Relaxed structures: ScMn2C2

In ScMn2C2, a fraction x of the Sc atoms was replaced by Lu. Every composition used one cell of 10 atoms with 2 of these sites, and the atoms and the lattice relaxed.

ScMn2C2 (Fddd), relaxed in PBEsol (our DFT code):
{"group": "Fddd", "origin": 2, "cell": {"a": 6.177, "b": 7.942, "c": 8.494}, "sites": [["C", "16f", 0.125, 0.3249, 0.125], ["Mn", "16g", 0.125, 0.125, 0.2632], ["Sc", "8b", 0.125, 0.125, 0.625]]}

ScMn2C2 (Fddd), relaxed in SG4 (VASP):
{"group": "Fddd", "origin": 2, "cell": {"a": 6.176, "b": 7.957, "c": 8.489}, "sites": [["C", "16f", 0.125, 0.3251, 0.125], ["Mn", "16g", 0.125, 0.125, 0.2631], ["Sc", "8b", 0.125, 0.125, 0.625]]}

ScMn2C2 (Fddd), relaxed in r2SCAN+rVV10 (our DFT code):
{"group": "Fddd", "origin": 2, "cell": {"a": 6.205, "b": 7.97, "c": 8.497}, "sites": [["C", "16f", 0.125, 0.3257, 0.125], ["Mn", "16g", 0.125, 0.125, 0.2635], ["Sc", "8b", 0.125, 0.125, 0.625]]}

ScMn2C2 (Fddd), relaxed in HSE06 (our DFT code):
{"group": "Fddd", "origin": 2, "cell": {"a": 6.16, "b": 7.891, "c": 8.549}, "sites": [["C", "16f", 0.125, 0.3249, 0.125], ["Mn", "16g", 0.125, 0.125, 0.2629], ["Sc", "8b", 0.125, 0.125, 0.625]]}

ScMn2C2 (Fddd), relaxed in HSE12s (our DFT code):
{"group": "Fddd", "origin": 2, "cell": {"a": 6.166, "b": 7.859, "c": 8.524}, "sites": [["C", "16f", 0.125, 0.3272, 0.125], ["Mn", "16g", 0.125, 0.125, 0.2625], ["Sc", "8b", 0.125, 0.125, 0.625]]}

LuScMn4C4 (F222), relaxed in PBEsol (our DFT code):
{"group": "F222", "cell": {"a": 6.164, "b": 8.054, "c": 8.576}, "sites": [["C", "8f", 0, 0.199, 0], ["C", "8i", 0.25, 0.0536, 0.25], ["Lu", "4d", 0.25, 0.25, 0.75], ["Mn", "8g", 0, 0, 0.1369], ["Mn", "8h", 0.25, 0.25, 0.1124], ["Sc", "4b", 0, 0, 0.5]]}

LuScMn4C4 (F222), relaxed in SG4 (VASP):
{"group": "F222", "cell": {"a": 6.16, "b": 8.073, "c": 8.577}, "sites": [["C", "8f", 0, 0.1992, 0], ["C", "8i", 0.25, 0.0536, 0.25], ["Lu", "4d", 0.25, 0.25, 0.75], ["Mn", "8g", 0, 0, 0.1367], ["Mn", "8h", 0.25, 0.25, 0.1125], ["Sc", "4b", 0, 0, 0.5]]}

LuScMn4C4 (F222), relaxed in r2SCAN+rVV10 (our DFT code):
{"group": "F222", "cell": {"a": 6.193, "b": 8.081, "c": 8.578}, "sites": [["C", "8f", 0, 0.2, 0], ["C", "8i", 0.25, 0.0527, 0.25], ["Lu", "4d", 0.25, 0.25, 0.75], ["Mn", "8g", 0, 0, 0.1372], ["Mn", "8h", 0.25, 0.25, 0.1121], ["Sc", "4b", 0, 0, 0.5]]}

LuScMn4C4 (F222), relaxed in HSE06 (our DFT code):
{"group": "F222", "cell": {"a": 6.133, "b": 8.008, "c": 8.686}, "sites": [["C", "8f", 0, 0.1991, 0], ["C", "8i", 0.25, 0.0552, 0.25], ["Lu", "4d", 0.25, 0.25, 0.75], ["Mn", "8g", 0, 0, 0.1359], ["Mn", "8h", 0.25, 0.25, 0.1128], ["Sc", "4b", 0, 0, 0.5]]}

LuScMn4C4 (F222), relaxed in HSE12s (our DFT code):
{"group": "F222", "cell": {"a": 6.136, "b": 7.987, "c": 8.66}, "sites": [["C", "8f", 0, 0.2019, 0], ["C", "8i", 0.25, 0.0541, 0.25], ["Lu", "4d", 0.25, 0.25, 0.75], ["Mn", "8g", 0, 0, 0.1353], ["Mn", "8h", 0.25, 0.25, 0.1127], ["Sc", "4b", 0, 0, 0.5]]}

LuMn2C2 (Fddd), relaxed in PBEsol (our DFT code):
{"group": "Fddd", "origin": 2, "cell": {"a": 6.156, "b": 8.156, "c": 8.651}, "sites": [["C", "16f", 0.125, 0.3208, 0.125], ["Lu", "8b", 0.125, 0.125, 0.625], ["Mn", "16g", 0.125, 0.125, 0.2615]]}

LuMn2C2 (Fddd), relaxed in SG4 (VASP):
{"group": "Fddd", "origin": 2, "cell": {"a": 6.152, "b": 8.177, "c": 8.657}, "sites": [["C", "16f", 0.125, 0.3208, 0.125], ["Lu", "8b", 0.125, 0.125, 0.625], ["Mn", "16g", 0.125, 0.125, 0.2613]]}

LuMn2C2 (Fddd), relaxed in r2SCAN+rVV10 (our DFT code):
{"group": "Fddd", "origin": 2, "cell": {"a": 6.187, "b": 8.181, "c": 8.65}, "sites": [["C", "16f", 0.125, 0.3218, 0.125], ["Lu", "8b", 0.125, 0.125, 0.625], ["Mn", "16g", 0.125, 0.125, 0.2619]]}

LuMn2C2 (Fddd), relaxed in HSE06 (our DFT code):
{"group": "Fddd", "origin": 2, "cell": {"a": 6.115, "b": 8.116, "c": 8.801}, "sites": [["C", "16f", 0.125, 0.3195, 0.125], ["Lu", "8b", 0.125, 0.125, 0.625], ["Mn", "16g", 0.125, 0.125, 0.2605]]}

LuMn2C2 (Fddd), relaxed in HSE12s (our DFT code):
{"group": "Fddd", "origin": 2, "cell": {"a": 6.112, "b": 8.11, "c": 8.77}, "sites": [["C", "16f", 0.125, 0.3212, 0.125], ["Lu", "8b", 0.125, 0.125, 0.625], ["Mn", "16g", 0.125, 0.125, 0.2603]]}
